Relaxed structures: Ti10NiSnSb4

One point defect at a time was put into Ti10NiSnSb4: Ti vacancy (6-fold site); Ni-on-Ti antisite (15-fold site); Ti-on-Sb antisite. The perfect cell has 32 atoms. Its lattice was held, and the atoms relaxed.

Ti10NiSnSb4 (C2), relaxed in r2SCAN:
{"group": "C2", "cell": {"a": 11.686, "b": 10.461, "c": 5.21, "beta": 116.48}, "sites": [["Ni", "2a", 0, 0.9999, 0], ["Sb", "4c", 0.1635, 0.3365, 0.9135], ["Sb", "4c", 0.1635, 0.6635, 0.4135], ["Sn", "2b", 0, 0, 0.5], ["Ti", "2a", 0, 0.5, 0], ["Ti", "2b", 0, 0.5, 0.5], ["Ti", "4c", 0.0758, 0.2199, 0.3157], ["Ti", "4c", 0.0758, 0.7801, 0.8359], ["Ti", "4c", 0.2198, 0.0758, 0.98], ["Ti", "4c", 0.2199, 0.9242, 0.4598]]}

Ti10NiSnSb4 (C2), relaxed in PBEsol:
{"group": "C2", "cell": {"a": 11.594, "b": 10.392, "c": 5.141, "beta": 116.32}, "sites": [["Ni", "2a", 0, 0.0001, 0], ["Sb", "4c", 0.1639, 0.3361, 0.9139], ["Sb", "4c", 0.1639, 0.6639, 0.4139], ["Sn", "2b", 0, 0, 0.5], ["Ti", "2a", 0, 0.5, 0], ["Ti", "2b", 0, 0.5, 0.5], ["Ti", "4c", 0.0755, 0.2198, 0.3156], ["Ti", "4c", 0.0755, 0.7802, 0.8355], ["Ti", "4c", 0.2198, 0.9245, 0.4598], ["Ti", "4c", 0.2198, 0.0755, 0.9797]]}

A neutral Ti vacancy (6-fold site) in Ti10NiSnSb4 (C2), 32-atom cell, relaxed in r2SCAN:
{"group": "C2", "cell": {"a": 11.686, "b": 10.461, "c": 10.42, "beta": 116.48}, "sites": [["Ni", "4c", 0.0019, 0.9999, 0.7506], ["Sb", "4c", 0.1545, 0.6556, 0.4657], ["Sb", "4c", 0.1555, 0.3407, 0.6894], ["Sb", "4c", 0.1611, 0.3384, 0.2066], ["Sb", "4c", 0.1621, 0.6656, 0.9553], ["Sn", "2a", 0, 0.9967, 0], ["Sn", "2b", 0, 0.0024, 0.5], ["Ti", "2a", 0, 0.5022, 0], ["Ti", "4c", 0.0021, 0.5003, 0.7479], ["Ti", "4c", 0.0765, 0.2177, 0.9072], ["Ti", "4c", 0.0777, 0.7881, 0.6719], ["Ti", "4c", 0.0804, 0.7801, 0.1728], ["Ti", "4c", 0.0817, 0.2131, 0.4068], ["Ti", "4c", 0.2156, 0.9201, 0.4806], ["Ti", "4c", 0.2156, 0.0764, 0.2352], ["Ti", "4c", 0.2218, 0.0787, 0.7394], ["Ti", "4c", 0.2238, 0.9246, 0.9847]]}

A neutral Ti vacancy (6-fold site) in Ti10NiSnSb4 (C2), 32-atom cell, relaxed in PBEsol:
{"group": "C2", "cell": {"a": 11.594, "b": 10.392, "c": 10.282, "beta": 116.32}, "sites": [["Ni", "4c", 0.0012, 0.9999, 0.2504], ["Sb", "4c", 0.1534, 0.6541, 0.9659], ["Sb", "4c", 0.1539, 0.3409, 0.1878], ["Sb", "4c", 0.1622, 0.3377, 0.7065], ["Sb", "4c", 0.1626, 0.6675, 0.4565], ["Sn", "2a", 0, 0.0024, 0], ["Sn", "2b", 0, 0.9967, 0.5], ["Ti", "2b", 0, 0.5024, 0.5], ["Ti", "4c", 0.0026, 0.5003, 0.2515], ["Ti", "4c", 0.0759, 0.2181, 0.4065], ["Ti", "4c", 0.0771, 0.7881, 0.1721], ["Ti", "4c", 0.0811, 0.7804, 0.6741], ["Ti", "4c", 0.0824, 0.2121, 0.9061], ["Ti", "4c", 0.2152, 0.9191, 0.9805], ["Ti", "4c", 0.2161, 0.0758, 0.7348], ["Ti", "4c", 0.222, 0.0789, 0.2386], ["Ti", "4c", 0.2244, 0.9262, 0.4857]]}

A neutral Ni-on-Ti antisite (15-fold site) in Ti10NiSnSb4 (C2), 32-atom cell, relaxed in r2SCAN:
32
Lattice="-5.2304 5.2304 2.605 5.2304 5.2304 2.605 0 0 -10.4199" pbc="T T T"
Sn 0.081 0.121 -7.863
Ti 0.025 5.251 -7.796
Ti 2.977 6.02 -6.627
Ti -2.901 4.396 -6.536
Sb -1.78 6.945 -6.5
Ti -0.776 2.335 -6.433
Sb 1.749 3.54 -6.428
Ni 0.015 0.041 -5.211
Ti -0.02 5.246 -5.223
Ni -0.019 10.327 -5.215
Ti -0.766 8.189 -3.953
Ti 0.809 2.282 -3.92
Sb -1.692 3.512 -3.881
Ti 3.022 4.467 -3.882
Sb 1.722 6.922 -3.907
Ti -2.879 6.029 -3.795
Ti -0.002 5.237 -2.583
Sb 1.743 3.529 -1.355
Ti 2.919 6.014 -1.362
Ti -2.925 4.433 -1.331
Sb -1.686 6.942 -1.26
Ti 0.798 8.211 -1.262
Ti -0.757 2.29 -1.204
Ti 0.029 5.215 0.022
Sn 5.193 5.202 0.011
Ni 0.54 2.272 0.951
Sb -1.727 3.554 1.334
Ti 2.841 4.396 1.33
Sb 1.73 6.943 1.282
Ti -0.787 8.133 1.257
Ti -3.037 6.039 1.438
Ti 0.79 8.108 3.939

A neutral Ni-on-Ti antisite (15-fold site) in Ti10NiSnSb4 (C2), 32-atom cell, relaxed in PBEsol:
32
Lattice="-5.1959 5.1959 2.5704 5.1959 5.1959 2.5704 0 0 -10.2817" pbc="T T T"
Sn 0.084 0.12 -7.759
Ti 0.014 5.213 -7.698
Ti -2.883 4.362 -6.456
Ti 2.952 5.973 -6.53
Ti -0.776 2.318 -6.357
Sb 1.737 3.507 -6.355
Sb -1.781 6.9 -6.413
Ti -0.022 5.204 -5.164
Ni 0.016 0.042 -5.146
Ni -0.014 10.282 -5.145
Ti 0.8 2.267 -3.872
Sb 1.709 6.875 -3.862
Ti -0.762 8.133 -3.897
Sb -1.684 3.483 -3.828
Ti 3.004 4.439 -3.834
Ti -2.854 5.986 -3.746
Ti 0 5.199 -2.546
Sb 1.737 3.499 -1.337
Ti -2.905 4.406 -1.309
Ti 2.896 5.975 -1.346
Ti -0.746 2.272 -1.18
Sb -1.679 6.9 -1.243
Ti 0.79 8.156 -1.249
Ti 0.026 5.174 0.026
Sn 5.156 5.17 0.006
Ni 0.578 2.299 1.003
Ti -0.778 8.081 1.24
Sb -1.729 3.519 1.308
Ti 2.823 4.367 1.311
Sb 1.723 6.9 1.264
Ti -3.009 5.992 1.407
Ti 0.772 8.058 3.886

A neutral Ti-on-Sb antisite in Ti10NiSnSb4 (C2), 32-atom cell, relaxed in r2SCAN:
32
Lattice="-5.2304 5.2304 2.605 5.2304 5.2304 2.605 0 0 -10.4199" pbc="T T T"
Ti 0.801 2.28 -9.146
Ti 2.939 6.045 -6.626
Sb 1.696 3.513 -6.508
Ti -2.91 4.431 -6.54
Sb -1.711 6.972 -6.514
Ti -0.816 2.293 -6.442
Ti -0.071 5.182 -5.179
Sn 5.221 5.23 -5.213
Ni 0.028 10.402 -5.203
Ti 0.772 2.282 -3.964
Ti 2.904 4.413 -3.887
Ti -2.919 6.007 -3.874
Sb 1.695 6.928 -3.943
Ti -0.806 8.14 -3.928
Sb -1.769 3.444 -3.766
Ti 0.002 5.212 -2.629
Ni 5.164 5.275 -2.611
Ti 2.911 5.976 -1.393
Sb 1.724 3.485 -1.312
Ti -2.995 4.412 -1.329
Sb -1.742 6.902 -1.292
Ti -0.786 2.266 -1.184
Ti 0.735 8.163 -1.241
Sn 5.174 5.207 0.005
Ti 0.164 5.366 0.001
Ti 1.819 7.03 1.188
Ti -0.691 8.061 1.243
Sb -1.646 3.591 1.268
Ti 2.812 4.536 1.351
Ti -3.004 6.001 1.395
Ti 0.164 5.405 2.599
Ti 0.832 8.155 3.918

A neutral Ti-on-Sb antisite in Ti10NiSnSb4 (C2), 32-atom cell, relaxed in PBEsol:
32
Lattice="-5.1959 5.1959 2.5704 5.1959 5.1959 2.5704 0 0 -10.2817" pbc="T T T"
Ti 0.792 2.27 -9.027
Ti -2.889 4.409 -6.458
Ti 2.914 6.006 -6.521
Ti -0.807 2.279 -6.355
Sb 1.69 3.486 -6.421
Sb -1.705 6.938 -6.428
Ti -0.063 5.161 -5.112
Sn 5.189 5.198 -5.144
Ni 0.02 10.337 -5.135
Ti 0.767 2.266 -3.907
Sb 1.691 6.889 -3.886
Ti -0.797 8.087 -3.872
Ti 2.888 4.387 -3.836
Ti -2.899 5.965 -3.822
Sb -1.753 3.421 -3.731
Ti 0.004 5.176 -2.596
Ni 5.141 5.229 -2.576
Ti 2.892 5.939 -1.376
Sb 1.718 3.46 -1.294
Ti -2.983 4.381 -1.322
Sb -1.733 6.858 -1.273
Ti -0.782 2.244 -1.168
Ti 0.735 8.104 -1.235
Sn 5.139 5.167 0.004
Ti 0.156 5.32 0.004
Ti 1.808 6.986 1.178
Ti -0.688 8.005 1.224
Sb -1.643 3.562 1.254
Ti 2.794 4.512 1.339
Ti -2.979 5.963 1.369
Ti 0.146 5.359 2.566
Ti 0.825 8.1 3.876
